Relaxed point defects in CsK7Si8 (P23)

Each is one defect in a periodic cell, named by the atoms that it adds and removes. Nearby atoms may have rearranged, and its site needn't be the most stable one. Unless it was free, the lattice is the bulk crystal's, which may come from another functional.

One Cs vacancy (Cs3K28Si32, charge -1), relaxed in r2SCAN+rVV10:
63
Lattice="12.6582 0 0 0 12.6582 0 0 0 12.6582" pbc="T T T"
Si 0.828 0.834 0.825
Si 3.951 5.434 0.77
Si 8.602 7.21 0.834
K 8.392 10.858 0.768
Si 11.781 11.779 0.821
K 4.253 1.878 0.909
Si 2.274 7.14 0.908
Si 10.332 5.555 1.015
K 11.854 8.367 1.739
K 0.918 4.261 1.867
K 10.509 2.147 2.088
K 5.489 8.102 2.086
K 2.094 10.513 2.132
Si 7.133 0.92 2.261
K 6.85 4.535 2.319
Si 5.599 11.693 2.284
Si 5.427 0.782 3.937
Si 7.288 11.909 3.984
K 1.872 0.92 4.249
Cs 8.626 8.556 4.166
K 10.956 11.853 4.252
K 2.334 6.848 4.528
K 10.609 5.462 4.552
Si 12.057 8.572 5.288
Si 0.774 3.951 5.425
K 8.096 2.097 5.475
Si 5.577 7.234 5.488
Si 1.022 10.327 5.541
K 4.556 10.614 5.451
Si 11.686 2.298 5.595
Si 7.227 5.499 5.567
K 4.529 2.341 6.836
Si 11.736 10.24 7.006
Si 0.915 2.273 7.128
K 8.036 10.635 7.131
Si 5.494 5.58 7.22
Si 7.238 7.24 7.23
Si 0.841 8.6 7.2
Si 11.904 3.994 7.288
K 10.63 7.143 8.029
K 2.092 5.488 8.095
K 1.75 11.854 8.348
K 10.854 0.777 8.387
Cs 4.174 8.626 8.536
Si 7.204 0.848 8.593
Cs 8.545 4.18 8.616
Si 5.293 12.064 8.56
Si 7.009 11.739 10.23
Si 5.544 1.024 10.32
K 2.138 2.096 10.501
K 10.507 10.505 10.491
K 5.461 4.56 10.601
K 7.143 8.04 10.621
K 0.776 8.392 10.846
K 11.852 4.255 10.955
Si 2.298 5.601 11.683
Si 10.243 7.019 11.729
Si 11.774 0.832 11.777
K 8.356 1.757 11.843
K 4.252 10.959 11.846
Si 0.828 11.787 11.769
Si 3.996 7.293 11.896
Si 8.577 5.299 12.048

One K vacancy (Cs4K27Si32, charge -1), relaxed in r2SCAN+rVV10:
63
Lattice="12.6582 0 0 0 12.6582 0 0 0 12.6582" pbc="T T T"
K 3.958 1.763 0.462
Si 8.684 7.243 0.639
Si 3.993 5.448 0.724
K 8.318 10.97 0.741
Si 0.692 0.821 0.914
Si 10.312 5.481 0.86
Si 11.699 11.709 0.894
Si 2.337 7.17 0.969
K 0.788 4.267 1.698
K 11.821 8.34 1.655
K 7.083 4.565 1.974
K 5.51 8.139 2.023
K 10.42 2.078 2.085
Si 6.885 1.041 2.19
K 2.07 10.542 2.159
Si 5.455 11.742 2.247
Si 7.227 11.979 3.863
Si 5.304 0.76 3.968
Cs 8.536 8.587 4.01
Cs 4.062 4.117 4.056
K 1.736 0.815 4.229
K 10.959 11.861 4.269
K 10.525 5.558 4.463
K 2.038 7.196 4.555
Si 0.659 4.074 5.272
K 8.031 2.087 5.424
Si 11.608 2.382 5.443
Si 7.139 5.498 5.394
Si 5.454 7.209 5.405
Si 11.912 8.764 5.391
K 4.562 10.616 5.465
Si 1.027 10.387 5.716
Si 0.865 2.366 6.939
Si 5.45 5.512 7.106
Si 7.166 7.199 7.09
K 8.161 10.577 7.055
K 4.465 2.067 7.195
Si 11.828 4.048 7.16
Si 11.749 10.38 7.174
Si 0.715 8.611 7.293
K 10.579 7.132 8.044
K 2.006 5.411 8.128
K 10.888 0.846 8.352
Si 7.321 0.707 8.535
Cs 8.493 4.121 8.481
Cs 4.076 8.556 8.483
Si 5.436 11.877 8.55
K 1.763 12.174 8.62
Si 5.649 0.906 10.243
Si 7.147 11.653 10.222
K 5.35 4.501 10.545
K 7.138 8.067 10.506
K 10.518 10.483 10.535
K 12.082 4.021 10.851
K 0.783 8.431 10.862
Si 10.356 6.935 11.575
Si 2.293 5.682 11.707
Si 11.717 0.739 11.814
K 8.387 1.778 11.775
Si 8.592 5.334 11.839
K 4.256 10.906 11.775
Si 4.01 7.343 11.899
Si 0.812 11.759 11.9

One Si vacancy (Cs4K28Si31, charge +2), relaxed in r2SCAN+rVV10:
63
Lattice="12.6582 0 0 0 12.6582 0 0 0 12.6582" pbc="T T T"
K 4.289 1.745 0.798
Si 3.969 5.359 0.767
Si 8.632 7.253 0.779
K 8.374 10.889 0.814
Si 11.82 11.823 0.796
Si 0.869 0.867 0.859
Si 10.315 5.555 0.995
Si 2.276 7.051 0.978
K 0.742 4.219 1.555
K 11.822 8.4 1.77
K 10.441 2.099 1.999
K 2.162 10.471 1.978
K 7.08 4.534 2.071
K 5.511 8.075 2.077
Si 7.071 0.958 2.319
Si 5.579 11.692 2.358
Si 5.381 0.771 4.015
Si 7.274 11.948 4.045
Cs 8.459 8.564 4.133
K 1.89 0.596 4.161
Cs 3.894 4.098 4.18
K 10.881 11.807 4.166
K 10.413 5.561 4.502
K 2.171 7.345 4.472
Si 11.888 8.611 5.391
K 8.053 2.108 5.469
Si 11.95 2.552 5.457
Si 7.089 5.428 5.467
Si 5.417 7.149 5.487
K 4.611 10.58 5.523
Si 0.946 10.288 5.585
Si 1.063 2.549 6.921
Si 11.667 10.292 7.089
K 4.68 2.068 7.163
Si 5.417 5.448 7.193
Si 7.125 7.135 7.169
K 8.094 10.547 7.158
Si 11.954 4.002 7.267
Si 0.735 8.63 7.301
K 10.492 7.211 8.191
K 2.15 5.608 8.267
K 1.839 11.81 8.431
K 10.792 0.662 8.486
Si 7.325 0.736 8.627
Cs 8.493 4.137 8.558
Cs 4.152 8.571 8.58
Si 5.431 11.918 8.632
Si 5.635 0.968 10.316
Si 7.124 11.695 10.319
K 2.236 2.166 10.616
K 5.517 4.564 10.634
K 7.144 8.092 10.623
K 10.519 10.476 10.636
K 11.825 4.287 10.915
K 0.791 8.423 10.947
Si 2.312 5.595 11.692
Si 10.332 7.066 11.746
Si 11.858 0.905 11.77
K 8.404 1.768 11.847
Si 0.901 11.845 11.779
Si 8.639 5.37 11.939
K 4.333 10.927 11.859
Si 3.999 7.274 11.964

One Si vacancy (Cs4K28Si31, charge -4), loosely relaxed in r2SCAN+rVV10:
63
Lattice="12.6582 0 0 0 12.6582 0 0 0 12.6582" pbc="T T T"
Si 0.835 0.844 0.836
K 4.242 1.815 0.81
Si 3.967 5.389 0.775
Si 8.719 7.213 0.774
K 8.334 10.836 0.781
Si 11.771 11.795 0.816
Si 2.275 7.074 0.972
Si 10.353 5.466 1.058
K 0.81 4.242 1.786
K 11.847 8.367 1.771
K 10.471 2.111 2.142
K 2.127 10.496 2.083
K 7.145 4.601 2.193
K 5.473 8.079 2.169
Si 7.062 0.967 2.29
Si 5.548 11.702 2.308
Si 5.386 0.757 3.992
Si 7.257 11.922 3.987
Cs 8.534 8.513 4.135
K 1.79 0.796 4.227
K 10.864 11.85 4.229
Cs 4.244 4.216 4.257
K 2.168 7.136 4.541
K 10.538 5.465 4.57
Si 11.964 8.688 5.307
Si 0.763 3.974 5.371
Si 1.051 10.34 5.427
K 8.052 2.164 5.505
K 4.544 10.535 5.468
Si 11.699 2.305 5.563
Si 5.56 7.269 5.555
Si 7.334 5.666 5.704
Si 0.987 2.275 7.042
Si 11.758 10.402 6.969
K 4.57 2.157 7.156
Si 0.787 8.716 7.188
K 7.971 10.498 7.184
Si 11.957 3.976 7.274
Si 5.591 5.65 7.348
K 2.182 5.514 8.04
K 10.549 7.195 7.972
K 1.77 11.842 8.336
K 10.852 0.772 8.355
Cs 4.162 8.565 8.55
Cs 8.551 4.144 8.562
Si 7.227 0.767 8.709
Si 5.325 11.972 8.68
Si 5.489 1.024 10.358
Si 6.998 11.712 10.381
K 2.106 2.137 10.472
K 7.198 7.936 10.511
K 10.456 10.481 10.475
K 5.464 4.548 10.561
K 0.784 8.381 10.847
K 11.861 4.237 10.876
Si 2.308 5.578 11.695
Si 10.402 6.985 11.741
Si 11.789 0.857 11.786
K 4.219 10.9 11.849
Si 0.821 11.811 11.774
K 8.351 1.758 11.852
Si 3.986 7.279 11.947
Si 8.698 5.312 11.976

One Si vacancy (Cs4K28Si31, charge +1, atomic moments summing to 0.3 μB), relaxed in r2SCAN+rVV10:
63
Lattice="12.6582 0 0 0 12.6582 0 0 0 12.6582" pbc="T T T"
Si 0.873 0.841 0.844
K 4.272 1.753 0.801
Si 3.96 5.355 0.8
Si 8.615 7.25 0.764
K 8.386 10.88 0.814
Si 11.81 11.808 0.81
Si 10.307 5.56 0.965
Si 2.264 7.045 0.998
K 0.719 4.194 1.614
K 11.805 8.396 1.765
K 2.139 10.491 2.022
K 10.477 2.095 2.065
K 7.09 4.531 2.074
K 5.503 8.079 2.083
Si 7.076 0.945 2.306
Si 5.568 11.695 2.352
Si 5.389 0.779 4.009
Si 7.27 11.937 4.032
Cs 8.485 8.552 4.132
K 1.835 0.658 4.212
Cs 3.852 4.091 4.249
K 10.905 11.86 4.235
K 10.475 5.537 4.519
K 2.153 7.312 4.5
Si 11.888 2.569 5.391
Si 11.907 8.609 5.385
K 8.105 2.083 5.471
Si 7.098 5.439 5.474
Si 5.425 7.159 5.499
K 4.603 10.592 5.526
Si 0.958 10.296 5.585
Si 1.092 2.537 6.979
Si 11.689 10.293 7.082
K 4.666 2.066 7.181
Si 11.993 3.979 7.235
Si 5.443 5.471 7.216
Si 7.15 7.155 7.166
K 8.102 10.569 7.155
Si 0.745 8.617 7.287
K 2.131 5.565 8.24
K 10.534 7.183 8.152
K 10.929 0.771 8.33
K 1.804 11.858 8.395
Cs 8.529 4.123 8.533
Si 7.331 0.724 8.645
Cs 4.136 8.564 8.59
Si 5.426 11.915 8.644
Si 5.631 0.964 10.329
Si 7.109 11.688 10.341
K 2.177 2.141 10.548
K 5.504 4.561 10.646
K 7.14 8.101 10.606
K 10.516 10.545 10.561
K 11.824 4.279 10.893
K 0.787 8.404 10.948
Si 2.304 5.576 11.721
Si 10.307 7.077 11.719
Si 11.838 0.879 11.775
Si 0.876 11.818 11.771
K 8.417 1.76 11.852
Si 8.621 5.375 11.917
K 4.295 10.93 11.862
Si 3.988 7.263 11.984

One Si vacancy (Cs4K28Si31, charge -3, atomic moments summing to 0.4 μB), relaxed in r2SCAN+rVV10:
63
Lattice="12.6582 0 0 0 12.6582 0 0 0 12.6582" pbc="T T T"
Si 3.903 5.387 0.701
Si 0.944 0.932 0.835
K 4.323 1.758 0.774
K 8.42 10.813 0.832
Si 11.887 11.864 0.831
Si 2.262 7.123 0.897
Si 8.696 7.168 0.876
Si 10.121 5.283 1.272
K 11.763 8.246 1.564
K 0.741 4.284 1.734
K 7.042 4.506 2.044
K 5.493 8.054 2.099
K 2.081 10.476 2.079
K 10.547 2.093 2.16
Si 7.106 0.918 2.332
Si 5.58 11.67 2.343
Si 5.406 0.723 4.02
Si 7.279 11.881 4.031
Cs 4.084 4.089 4.098
Cs 8.523 8.446 4.108
K 1.788 0.782 4.204
K 10.9 11.793 4.207
K 10.52 5.465 4.547
K 2.044 7.177 4.48
Si 0.73 3.991 5.352
Si 11.938 8.695 5.373
K 8.143 2.101 5.461
Si 11.738 2.26 5.55
Si 7.102 5.423 5.517
Si 5.41 7.119 5.504
Si 1.012 10.352 5.506
K 4.542 10.524 5.475
K 4.565 2.087 7.149
Si 0.991 2.319 7.057
Si 11.755 10.381 7.075
Si 11.902 3.964 7.242
Si 5.404 5.433 7.219
Si 7.107 7.128 7.213
Si 0.785 8.699 7.244
K 8.127 10.512 7.215
K 2.016 5.539 8.071
K 10.564 7.192 8.078
K 10.928 0.83 8.411
K 1.797 11.881 8.375
Si 7.275 0.734 8.649
Cs 8.535 4.105 8.589
Cs 4.153 8.539 8.571
Si 5.383 11.917 8.651
Si 5.544 1.026 10.292
Si 7.042 11.747 10.383
K 2.125 2.24 10.51
K 5.579 4.634 10.618
K 10.493 10.703 10.555
K 7.344 8.079 10.678
K 0.804 8.534 10.808
K 11.817 4.43 10.991
Si 2.29 5.663 11.599
Si 11.886 0.943 11.807
Si 0.919 11.882 11.788
K 8.426 1.852 11.892
Si 8.849 5.367 11.91
Si 4.01 7.308 11.91
K 4.266 10.917 11.875

One interstitial Cs atom (Cs5K28Si32, charge +1), relaxed in r2SCAN+rVV10:
65
Lattice="12.6582 0 0 0 12.6582 0 0 0 12.6582" pbc="T T T"
Si 3.992 5.364 0.603
Si 11.984 11.657 0.639
K 4.268 1.78 0.685
Si 8.598 7.13 0.715
Cs 8.481 10.786 0.663
Si 0.968 0.761 0.79
Si 10.314 5.468 0.841
Si 2.293 7.023 0.919
K 0.781 4.179 1.594
K 11.854 8.245 1.699
K 7.063 4.499 1.906
K 2.211 10.441 1.955
K 10.546 2.104 2.066
K 5.462 8.033 2.061
Si 7.028 0.965 2.266
Si 5.547 11.709 2.259
K 11.24 11.661 3.778
Si 5.271 0.775 3.906
Cs 3.976 4.176 3.972
Si 7.173 11.958 3.992
Cs 8.445 8.573 4.052
K 1.774 0.795 4.158
K 10.474 5.514 4.417
K 1.976 7.152 4.505
K 7.706 2.472 5.242
Si 0.614 4.008 5.224
Si 7.028 5.604 5.317
Si 11.817 8.638 5.32
K 4.421 10.622 5.413
Si 11.642 2.26 5.477
Si 5.346 7.286 5.484
Si 0.918 10.276 5.505
K 9.416 0.022 6.214
Si 0.932 2.365 6.933
K 4.417 2.099 7.038
Si 5.332 5.426 7.017
Si 11.619 10.392 6.952
Si 11.819 3.991 7.137
Si 7.035 7.084 7.19
Si 0.6 8.659 7.244
K 7.679 10.221 7.219
K 1.959 5.519 7.987
K 10.475 7.121 8.041
K 1.775 11.868 8.232
Si 7.18 0.756 8.428
Cs 8.448 4.089 8.422
Cs 3.975 8.542 8.522
Si 5.265 11.974 8.555
K 11.221 0.977 8.675
Si 5.599 1.032 10.202
Si 7.048 11.737 10.153
K 10.576 10.538 10.347
K 5.464 4.622 10.436
K 2.192 2.194 10.464
K 7.096 8.062 10.597
K 11.855 4.323 10.786
K 0.751 8.45 10.901
Si 2.301 5.634 11.575
Si 0.936 11.916 11.552
Si 10.269 7.078 11.655
K 4.262 10.967 11.745
Si 11.839 0.905 11.85
K 8.388 1.774 11.774
Si 8.633 5.319 11.793
Si 3.973 7.329 11.881

One interstitial Si atom (Cs4K28Si33, charge +2), relaxed in r2SCAN+rVV10:
65
Lattice="12.6582 0 0 0 12.6582 0 0 0 12.6582" pbc="T T T"
K 3.93 2.066 0.768
Si 3.996 5.441 0.812
Si 8.663 7.208 0.814
K 8.742 10.583 0.764
Si 0.852 0.852 0.881
Si 11.815 11.802 0.878
Si 10.325 5.486 0.964
Si 2.341 7.171 0.964
K 0.788 4.347 1.792
K 11.877 8.308 1.792
Si 5.572 11.686 1.847
Si 7.104 0.966 1.858
K 7.104 4.586 2.041
K 5.557 8.054 2.048
K 10.672 2.138 2.179
K 1.995 10.518 2.178
Si 5.352 0.75 3.468
Si 7.314 11.892 3.469
K 1.673 0.835 4.249
Cs 4.058 4.108 4.17
Cs 8.599 8.535 4.168
K 10.983 11.814 4.244
K 10.574 5.497 4.567
K 2.082 7.153 4.567
K 8.055 2.035 5.392
Si 0.683 3.995 5.381
Si 11.972 8.655 5.386
K 4.607 10.61 5.39
Si 7.164 5.466 5.455
Si 5.488 7.183 5.453
Si 11.639 2.302 5.634
Si 1.019 10.347 5.63
Si 0.953 2.301 7.064
Si 11.704 10.358 7.061
Si 5.464 5.495 7.167
Si 7.19 7.159 7.164
Si 11.919 3.997 7.315
Si 0.735 8.659 7.319
K 4.51 2.109 7.367
K 8.153 10.543 7.359
K 2.059 5.511 8.104
K 10.596 7.143 8.106
K 10.943 0.8 8.468
Cs 8.533 4.121 8.506
Cs 4.124 8.538 8.511
K 1.712 11.858 8.463
Si 7.227 0.754 9.205
Si 5.435 11.905 9.219
K 1.898 2.236 10.509
K 10.774 10.422 10.502
Si 5.258 1.267 10.559
K 5.497 4.673 10.608
K 7.172 7.988 10.608
Si 7.422 11.398 10.551
K 11.873 4.337 10.895
K 0.788 8.321 10.897
Si 11.809 0.838 11.832
K 8.793 2.1 11.798
Si 2.313 5.577 11.768
Si 10.351 7.084 11.773
K 3.874 10.552 11.799
Si 0.862 11.82 11.831
Si 8.648 5.407 11.901
Si 4.023 7.247 11.905
Si 6.337 12.653 12.254

One interstitial Si atom (Cs4K28Si33, charge +4), relaxed in r2SCAN+rVV10:
65
Lattice="12.6582 0 0 0 12.6582 0 0 0 12.6582" pbc="T T T"
Si 4.07 5.418 0.641
Si 8.667 7.35 0.629
Si 0.89 0.897 0.784
K 4.253 1.875 0.762
K 8.503 10.871 0.758
Si 11.842 11.846 0.781
Si 10.333 5.636 0.904
Si 2.383 7.101 0.916
K 0.842 4.326 1.674
K 11.883 8.408 1.675
K 10.712 2.256 2.05
K 7.196 4.714 2.041
K 5.526 8.07 2.021
K 2.001 10.485 2.064
Si 7.175 1.009 2.635
Si 5.597 11.708 2.631
Cs 4.141 4.255 4.001
Cs 8.58 8.474 3.992
K 1.737 0.82 4.186
Si 5.383 0.841 4.182
Si 7.362 11.887 4.204
K 10.999 11.917 4.182
K 10.698 5.596 4.474
K 2.033 7.143 4.477
Si 0.817 4.026 5.326
Si 11.906 8.724 5.318
K 4.29 10.267 5.346
K 8.448 2.473 5.354
Si 7.208 5.522 5.41
Si 5.522 7.211 5.395
Si 11.762 2.362 5.469
Si 0.974 10.373 5.487
Si 6.366 0.047 6.241
Si 0.974 2.366 7.036
Si 11.757 10.373 7.043
K 4.292 2.474 7.122
Si 5.503 5.538 7.107
Si 7.211 7.204 7.11
K 8.436 10.258 7.123
Si 11.902 4.013 7.19
Si 0.807 8.707 7.194
K 2.022 5.6 8.041
K 10.685 7.133 8.028
Si 7.357 0.808 8.302
K 11.008 0.813 8.318
K 1.725 11.924 8.325
Si 5.357 11.926 8.285
Cs 8.56 4.226 8.503
Cs 4.146 8.508 8.492
Si 5.58 1.036 9.854
Si 7.118 11.683 9.852
K 2.018 2.265 10.467
K 5.519 4.701 10.475
K 7.192 8.035 10.473
K 10.709 10.485 10.458
K 11.878 4.323 10.827
K 0.837 8.421 10.832
Si 2.378 5.652 11.603
Si 10.337 7.099 11.594
Si 11.839 0.897 11.724
Si 0.892 11.851 11.721
K 8.485 1.861 11.754
K 4.235 10.881 11.771
Si 8.665 5.39 11.863
Si 4.052 7.351 11.858

One interstitial Si atom (Cs4K28Si33, charge -2), relaxed in r2SCAN+rVV10:
65
Lattice="12.6582 0 0 0 12.6582 0 0 0 12.6582" pbc="T T T"
Si 7.912 7.6 0.213
Si 9.586 6.046 0.643
K 4.264 1.701 0.699
Si 3.999 5.335 0.652
K 8.463 10.897 0.7
Si 11.986 11.533 0.879
Si 0.961 0.659 1.015
Si 2.263 6.935 1.046
K 11.841 7.98 1.881
K 0.966 3.982 2.01
K 7.165 4.55 2.01
K 5.276 8.127 2.056
Si 7.02 0.89 2.172
Si 10.524 4.781 2.218
K 2.167 10.317 2.165
K 10.576 1.625 2.371
Si 5.553 11.629 2.353
Cs 8.587 8.146 3.714
Si 7.408 11.882 3.868
Si 5.508 0.709 4.021
Cs 4.102 4.061 4.032
K 11.079 11.674 4.316
K 1.898 0.623 4.435
K 1.89 7.004 4.662
K 8.294 2.18 5.186
K 10.658 5.489 5.259
Si 5.356 7.179 5.316
Si 6.997 5.436 5.422
Si 11.795 8.705 5.535
K 4.77 10.55 5.517
Si 0.875 3.847 5.645
Si 11.865 2.151 5.782
Si 1.072 10.147 5.763
Si 7.084 7.254 6.981
K 8.287 10.611 6.958
K 4.601 2.124 7.117
Si 5.329 5.616 7.134
Si 11.832 10.39 7.25
Si 1.115 2.121 7.295
Si 0.595 8.472 7.415
Si 12.061 3.767 7.563
Cs 8.472 4.077 8.293
K 2.034 5.444 8.307
K 10.394 7.197 8.308
Si 7.308 0.777 8.422
Cs 3.932 8.569 8.443
K 1.922 11.787 8.519
K 10.903 0.803 8.592
Si 5.526 11.862 8.682
K 6.984 8.531 10.084
Si 5.69 1.095 10.187
Si 7.304 11.96 10.309
K 5.429 4.727 10.46
K 10.595 10.708 10.511
K 1.956 2.203 10.624
K 0.679 8.417 11.056
Si 8.402 5.84 11.276
K 11.603 4.46 11.464
Si 10.02 7.646 11.611
Si 2.161 5.516 11.762
K 4.468 10.936 11.844
Si 1.006 11.762 11.831
K 8.487 2.116 11.942
Si 3.827 7.257 11.884
Si 11.889 0.75 12.016

One interstitial Si atom (Cs4K28Si33, charge +1, atomic moments summing to 0.4 μB), relaxed in r2SCAN+rVV10:
65
Lattice="12.6582 0 0 0 12.6582 0 0 0 12.6582" pbc="T T T"
K 3.951 2.024 0.77
Si 3.991 5.426 0.798
Si 8.67 7.225 0.797
K 8.715 10.625 0.766
Si 0.844 0.858 0.882
Si 11.823 11.794 0.878
Si 10.34 5.511 0.955
Si 2.324 7.143 0.956
K 0.785 4.326 1.792
K 11.879 8.329 1.793
Si 7.176 1.038 1.899
Si 5.496 11.615 1.898
K 7.116 4.582 2.027
K 5.544 8.062 2.033
K 10.64 2.142 2.162
K 2.034 10.513 2.161
Si 5.381 0.752 3.483
Si 7.289 11.901 3.484
K 1.696 0.822 4.248
Cs 4.079 4.099 4.161
Cs 8.576 8.552 4.157
K 10.96 11.828 4.246
K 10.569 5.495 4.567
K 2.086 7.158 4.568
K 8.035 2.012 5.35
Si 0.7 3.998 5.389
Si 11.955 8.654 5.392
K 4.63 10.642 5.351
Si 7.165 5.468 5.455
Si 5.487 7.183 5.455
Si 11.65 2.31 5.627
Si 1.008 10.34 5.624
Si 0.955 2.298 7.069
Si 11.704 10.359 7.067
Si 5.467 5.492 7.167
Si 7.189 7.162 7.164
Si 11.925 3.999 7.315
Si 0.73 8.655 7.317
K 4.552 2.067 7.368
K 8.111 10.589 7.363
K 2.07 5.506 8.115
K 10.588 7.148 8.116
K 10.904 0.799 8.458
Cs 8.531 4.104 8.5
Cs 4.127 8.55 8.5
K 1.755 11.857 8.455
Si 7.232 0.76 9.145
Si 5.429 11.894 9.149
K 1.939 2.21 10.518
K 10.735 10.445 10.512
Si 5.293 1.204 10.575
K 5.504 4.644 10.611
K 7.16 8.011 10.609
Si 7.374 11.45 10.57
K 11.868 4.317 10.9
K 0.795 8.338 10.902
Si 11.799 0.83 11.833
K 8.716 2.066 11.805
Si 2.3 5.552 11.762
Si 10.364 7.105 11.763
K 3.954 10.586 11.808
Si 0.873 11.824 11.833
Si 8.671 5.416 11.889
Si 3.996 7.238 11.893
Si 6.336 12.655 12.42

One interstitial Si atom (Cs4K28Si33, charge +3, atomic moments summing to 0.4 μB), relaxed in r2SCAN+rVV10:
65
Lattice="12.6582 0 0 0 12.6582 0 0 0 12.6582" pbc="T T T"
Si 4.074 5.42 0.634
Si 8.653 7.319 0.636
Si 0.888 0.897 0.779
K 4.236 1.871 0.797
K 8.497 10.865 0.799
Si 11.842 11.845 0.776
Si 10.349 5.635 0.901
Si 2.381 7.108 0.904
K 0.846 4.34 1.672
K 11.88 8.405 1.674
K 7.2 4.682 2.026
K 5.531 8.045 2.035
K 10.716 2.25 2.072
K 2.011 10.489 2.074
Si 7.097 1.024 2.649
Si 5.628 11.717 2.655
Cs 4.123 4.284 3.999
Cs 8.6 8.456 4
K 1.702 0.839 4.201
Si 5.268 0.862 4.186
Si 7.463 11.885 4.184
K 11.024 11.895 4.198
K 10.705 5.588 4.477
K 2.016 7.149 4.481
K 8.447 2.477 5.338
Si 0.803 4.043 5.339
Si 11.922 8.696 5.34
K 4.273 10.271 5.34
Si 7.2 5.526 5.412
Si 5.52 7.219 5.414
Si 11.759 2.353 5.49
Si 0.967 10.382 5.495
Si 6.366 0.045 6.179
Si 0.957 2.36 7.037
Si 11.768 10.379 7.039
K 4.282 2.461 7.086
Si 5.507 5.536 7.117
Si 7.216 7.207 7.116
K 8.439 10.281 7.084
Si 11.908 4.043 7.186
Si 0.814 8.693 7.19
K 2.026 5.593 8.03
K 10.693 7.142 8.026
Si 7.322 0.819 8.277
K 11.005 0.818 8.305
K 1.721 11.921 8.307
Si 5.399 11.918 8.269
Cs 8.575 4.218 8.498
Cs 4.146 8.52 8.501
Si 5.561 1.03 9.845
Si 7.153 11.7 9.845
K 2.026 2.269 10.453
K 5.522 4.7 10.48
K 7.212 8.039 10.479
K 10.7 10.478 10.452
K 11.879 4.323 10.825
K 0.84 8.417 10.828
Si 2.375 5.66 11.603
Si 10.351 7.085 11.603
Si 11.839 0.895 11.719
Si 0.894 11.85 11.718
K 8.467 1.848 11.777
K 4.256 10.885 11.782
Si 8.659 5.393 11.858
Si 4.071 7.347 11.861

One interstitial Si atom (Cs4K28Si33, charge -1, atomic moments summing to 0.4 μB), relaxed in r2SCAN+rVV10:
65
Lattice="12.6582 0 0 0 12.6582 0 0 0 12.6582" pbc="T T T"
Si 8.043 7.521 0.28
Si 9.763 5.943 0.531
K 4.259 1.707 0.715
Si 3.998 5.35 0.664
K 8.457 10.905 0.715
Si 11.939 11.609 0.905
Si 0.93 0.718 1.029
Si 2.267 6.968 1.028
K 11.827 8.087 1.876
K 0.951 4.044 1.977
K 7.18 4.567 1.966
K 5.311 8.124 2.055
Si 7.019 0.91 2.197
K 2.162 10.368 2.161
Si 10.547 4.892 2.321
Si 5.572 11.631 2.32
K 10.522 1.663 2.393
Cs 8.587 8.248 3.779
Si 7.391 11.882 3.877
Si 5.471 0.684 4.01
Cs 4.108 4.058 4.044
K 1.865 0.647 4.432
K 11.069 11.702 4.353
K 1.897 7.016 4.649
K 8.215 2.13 5.262
K 10.65 5.519 5.336
Si 5.397 7.166 5.329
Si 7.055 5.439 5.401
Si 11.798 8.699 5.534
K 4.747 10.54 5.508
Si 0.853 3.865 5.647
Si 11.825 2.186 5.792
Si 1.062 10.153 5.761
Si 7.114 7.22 7.008
K 8.269 10.594 6.985
K 4.583 2.073 7.123
Si 5.379 5.56 7.11
Si 1.094 2.125 7.282
Si 11.823 10.373 7.256
Si 0.607 8.467 7.41
Si 12.062 3.782 7.586
Cs 8.467 4.037 8.297
K 2.072 5.442 8.272
K 10.401 7.218 8.302
Cs 3.953 8.53 8.411
Si 7.303 0.737 8.451
K 1.903 11.78 8.516
K 10.904 0.785 8.573
Si 5.508 11.83 8.682
Si 5.669 1.055 10.198
K 6.956 8.487 10.156
Si 7.267 11.903 10.326
K 5.396 4.667 10.451
K 10.585 10.74 10.52
K 2.006 2.176 10.603
K 0.701 8.432 11.027
K 11.674 4.397 11.18
Si 8.407 5.787 11.307
Si 10.047 7.634 11.587
Si 2.18 5.525 11.751
K 4.398 10.95 11.83
Si 0.955 11.815 11.848
K 8.447 2.024 11.899
Si 3.848 7.262 11.877
Si 11.855 0.816 12.023

Cs in place of one Si atom (Cs5K28Si31, charge +1, atomic moments summing to 0.6 μB), relaxed in r2SCAN+rVV10:
64
Lattice="12.6582 0 0 0 12.6582 0 0 0 12.6582" pbc="T T T"
Si 0.853 0.829 0.802
K 4.248 1.731 0.792
Si 3.967 5.376 0.805
Si 8.684 7.262 0.785
K 8.393 10.908 0.828
Si 11.775 11.816 0.825
Si 10.335 5.535 0.992
Si 2.267 7.064 0.975
K 0.712 4.134 1.364
K 11.835 8.411 1.76
K 7.121 4.522 2.022
K 5.646 8.099 2.017
K 2.098 10.633 1.954
K 10.485 2.063 2.136
Si 7.035 0.948 2.334
Si 5.552 11.662 2.365
Si 5.379 0.715 4.049
Si 7.281 11.903 4.017
Cs 4.187 4.029 4.143
K 1.781 0.717 4.234
K 2.689 8.094 4.165
Cs 8.553 8.558 4.18
K 10.882 11.848 4.272
K 10.176 5.379 4.534
Cs 0.95 5.383 4.858
Si 11.997 8.54 5.276
K 8.113 2.014 5.55
Si 11.733 2.437 5.534
Si 7.088 5.431 5.51
Si 5.481 7.196 5.51
Si 0.908 10.355 5.572
K 4.649 10.679 5.654
Si 1.005 2.473 6.951
Si 0.848 8.521 7.134
Si 11.688 10.123 7.066
K 4.552 2.064 7.2
Si 5.399 5.487 7.203
Si 7.164 7.126 7.212
K 8.093 10.536 7.212
Si 11.813 3.87 7.423
K 10.587 7.087 8.12
K 2.099 5.457 8.33
K 10.918 0.7 8.372
K 1.741 11.823 8.379
Cs 8.449 4.071 8.582
Cs 4.121 8.521 8.617
Si 7.267 0.696 8.651
Si 5.357 11.9 8.708
Si 5.609 0.964 10.366
Si 7.075 11.679 10.368
K 2.115 2.07 10.469
K 5.509 4.55 10.645
K 7.179 8.1 10.614
K 10.48 10.501 10.574
K 11.775 4.22 10.821
K 0.78 8.406 10.876
Si 2.352 5.615 11.687
Si 10.364 7.043 11.738
Si 0.795 11.793 11.741
Si 11.78 0.872 11.782
K 8.425 1.754 11.857
Si 8.646 5.385 11.939
K 4.254 10.904 11.859
Si 4.028 7.286 11.996
